Relaxed structures: β-Al0.5Ga1.5O3/β-Al1.5In0.25Ga0.25O3 on β-Al1.5Ga0.5O3(010)

Each layer is strained to the substrate's lattice, and an alloy is one ordered cell. In a superlattice, the layers' middles were held while the interfaces relaxed.

A superlattice of the two layers (Al28Ga25In3O84), relaxed in r2SCAN:
140
Lattice="5.667 0 0 -2.8812 11.5655 0 0 0 21.1491" pbc="T T T"
O 0.033 5.845 0.043
Al -0.12 7.668 0.003
Al 2.871 3.94 0.065
O -1.429 11.461 1.441
O 4.189 0.033 1.505
Ga 1.317 1.82 1.473
O 1.556 3.818 1.505
O 4.025 3.906 1.541
Ga -0.04 4.768 1.524
Ga 2.807 6.801 1.479
O -1.27 7.698 1.511
O 1.216 7.768 1.492
Ga 1.482 9.706 1.478
Ga 4.235 1.049 3.021
O 0.146 1.942 3.004
O 2.692 2.053 3.015
Al 2.896 3.951 3.04
O 0.005 5.797 3.033
O 2.767 5.786 3.011
Al -0.128 7.628 3.027
O 0.089 9.508 3.027
O 2.646 9.61 3.019
Ga -1.45 10.515 3.011
O 4.207 0.029 4.542
Ga 1.324 1.881 4.542
O 1.576 3.834 4.542
O 4.042 3.888 4.542
Ga -0.029 4.758 4.542
Ga 2.815 6.808 4.542
O -1.256 7.677 4.542
O 1.21 7.732 4.542
Ga 1.461 9.684 4.542
O -1.421 11.536 4.542
Ga 4.238 1.056 6.056
O 0.135 1.969 6.056
O 2.699 2.062 6.056
Al 2.909 3.956 6.056
O 0.005 5.785 6.056
O 2.781 5.78 6.056
Al -0.123 7.61 6.056
O 0.086 9.503 6.056
O 2.651 9.597 6.056
Ga -1.453 10.51 6.056
O 4.041 3.882 7.54
O 4.214 0.04 7.576
Ga 1.313 1.849 7.59
O 1.564 3.82 7.569
Ga -0.036 4.764 7.565
Ga 2.81 6.808 7.579
O -1.264 7.685 7.564
O 1.214 7.745 7.567
Ga 1.466 9.701 7.573
O -1.414 11.519 7.572
Al 2.883 3.923 9.011
O 0.029 5.839 9.045
Ga 4.235 1.042 9.114
O 0.185 1.841 9.146
O 2.675 2.009 9.115
O 2.769 5.784 9.113
Al -0.116 7.659 9.064
O 0.093 9.534 9.073
O 2.647 9.607 9.1
Ga -1.456 10.523 9.108
O 4.147 3.845 10.355
O 1.498 3.715 10.465
Ga 0.008 4.793 10.528
O 4.193 0.044 10.649
Al 1.311 1.777 10.633
Ga 2.822 6.898 10.585
O -1.238 7.733 10.581
O 1.206 7.791 10.601
Ga 1.471 9.729 10.63
O -1.439 11.484 10.661
In 2.936 3.96 12.036
Al 4.234 0.979 12.137
O 0.133 1.779 12.109
O 2.656 1.821 12.102
O 0.026 5.817 12.061
Al -0.104 7.681 12.105
Al -1.468 10.51 12.134
O 2.778 6.031 12.2
O 0.058 9.574 12.153
O 2.651 9.673 12.178
O 4.191 0.019 13.612
Al 1.268 1.716 13.629
O 1.434 3.651 13.589
O 4.267 3.772 13.598
Ga 0.037 4.844 13.607
Al 2.834 7.029 13.637
O -1.232 7.729 13.617
O 1.259 7.864 13.619
Al 1.434 9.75 13.627
O -1.45 11.431 13.626
Al 4.209 0.936 15.12
O 0.126 1.693 15.12
O 2.637 1.787 15.12
In 2.883 3.959 15.12
O 0.084 5.882 15.12
O 2.804 6.093 15.12
Al -0.082 7.729 15.12
O 0.077 9.6 15.12
O 2.61 9.692 15.12
Al -1.486 10.492 15.12
O 4.183 0.013 16.627
Al 1.258 1.68 16.627
O 1.406 3.644 16.627
O 4.261 3.793 16.627
Ga 0.027 4.857 16.627
Al 2.839 7.024 16.627
O -1.234 7.747 16.627
O 1.269 7.877 16.627
Al 1.445 9.759 16.627
O -1.457 11.398 16.627
Al 4.222 0.951 18.118
O 0.126 1.746 18.139
O 2.649 1.81 18.138
O 2.784 6.069 18.099
O 0.065 9.573 18.15
O 2.614 9.694 18.124
Al -1.483 10.496 18.143
In 2.913 3.969 18.19
O 0.042 5.824 18.176
Al -0.102 7.685 18.153
Al 1.308 1.757 19.614
Al 2.814 6.914 19.645
O 1.267 7.824 19.644
Al 1.437 9.719 19.615
O -1.437 11.457 19.633
O 1.297 11.551 19.584
Ga -0.003 4.794 19.71
O -1.272 7.679 19.654
O 1.486 3.709 19.765
O 4.134 3.847 19.866
Ga 4.224 1.014 21.103
O 0.166 1.835 21.083
O 2.673 2.007 21.113
O 2.764 5.825 21.052
O 0.051 9.556 21.093
O 2.641 9.685 21.07
Al -1.47 10.5 21.109
